Relaxed crystal structures

Cs2MnGaH6 (P-3m1), relaxed in r2SCAN:
{"group": "P-3m1", "cell": {"a": 6.359, "c": 4.49}, "sites": [["Cs", "2d", "1/3", "2/3", 0.2771], ["Mn", "1a", 0, 0, 0], ["Ga", "1b", 0, 0, 0.5], ["H", "6i", 0.1276, 0.8724, 0.8009]]}

Cs2PdH4 (P42/mnm), relaxed in r2SCAN:
{"group": "P4_2/mnm", "cell": {"a": 6.2, "c": 8.924}, "sites": [["Cs", "4d", 0, 0.5, 0.25], ["Pd", "2a", 0, 0, 0], ["H", "4e", 0, 0, 0.1846], ["H", "4f", 0.1881, 0.1881, 0]]}

CsGeH3 (P21/m), relaxed in r2SCAN:
{"group": "P2_1/m", "cell": {"a": 5.187, "b": 5.878, "c": 7.554, "beta": 108.49}, "sites": [["Cs", "2e", 0.3873, 0.25, 0.7525], ["Ge", "2e", 0.0666, 0.25, 0.1834], ["H", "2e", 0.3631, 0.25, 0.1628], ["H", "4f", 1.149, 0.4463, 0.3386]]}

CsSnH3 (R3m), relaxed in r2SCAN:
{"group": "R3m", "cell": {"a": 6.994, "c": 8.118}, "sites": [["Cs", "3a", 0, 0, 0], ["Sn", "3a", 0, 0, 0.513], ["H", "9b", 0.122, 0.878, 0.3842]]}

Cs2TlAlH6 (Fm-3m), relaxed in r2SCAN:
{"group": "Fm-3m", "cell": {"a": 8.832}, "sites": [["Cs", "8c", 0.25, 0.25, 0.25], ["Al", "4a", 0, 0, 0], ["Tl", "4b", 0.5, 0.5, 0.5], ["H", "24e", 0.2017, 0, 0]]}

Cs2TlGaH6 (Fm-3m), relaxed in r2SCAN:
{"group": "Fm-3m", "cell": {"a": 8.795}, "sites": [["Cs", "8c", 0.25, 0.25, 0.25], ["Ga", "4a", 0, 0, 0], ["Tl", "4b", 0.5, 0.5, 0.5], ["H", "24e", 0.2023, 0, 0]]}

Cs3CdH5 (I4/mcm), relaxed in r2SCAN:
{"group": "I4/mcm", "cell": {"a": 8.37, "c": 12.713}, "sites": [["Cs", "4a", 0, 0, 0.25], ["Cs", "8h", 0.6796, 0.1796, 0], ["Cd", "4b", 0, 0.5, 0.25], ["H", "4c", 0, 0, 0], ["H", "16l", 0.1244, 0.6244, 0.1636]]}

Cs2NaTlH6 (Fm-3m), relaxed in r2SCAN:
{"group": "Fm-3m", "cell": {"a": 8.915}, "sites": [["Cs", "8c", 0.25, 0.25, 0.25], ["Tl", "4a", 0, 0, 0], ["Na", "4b", 0.5, 0.5, 0.5], ["H", "24e", 0.2275, 0, 0]]}

CsGaH2 (Cmcm), relaxed in r2SCAN:
{"group": "Cmcm", "cell": {"a": 6.069, "b": 12.652, "c": 4.695}, "sites": [["Cs", "4c", 0, 0.145, 0.25], ["Ga", "4c", 0, 0.4565, 0.25], ["H", "8g", 0.2047, 0.3715, 0.25]]}

CsAlH2 (Cmcm), relaxed in r2SCAN:
{"group": "Cmcm", "cell": {"a": 6.085, "b": 12.914, "c": 4.868}, "sites": [["Cs", "4c", 0, 0.1478, 0.25], ["Al", "4c", 0, 0.4527, 0.25], ["H", "8g", 0.2095, 0.3689, 0.25]]}

Cs2TlGaH4 (Amm2), relaxed in r2SCAN:
{"group": "Amm2", "cell": {"a": 4.991, "b": 6.122, "c": 12.975}, "sites": [["Cs", "2a", 0, 0, 0.15], ["Cs", "2b", 0.5, 0, 0.8595], ["Ga", "2a", 0, 0, 0.4552], ["Tl", "2b", 0.5, 0, 0.5445], ["H", "4d", 0, 0.2059, 0.3748], ["H", "4e", 0.5, 0.2256, 0.6441]]}
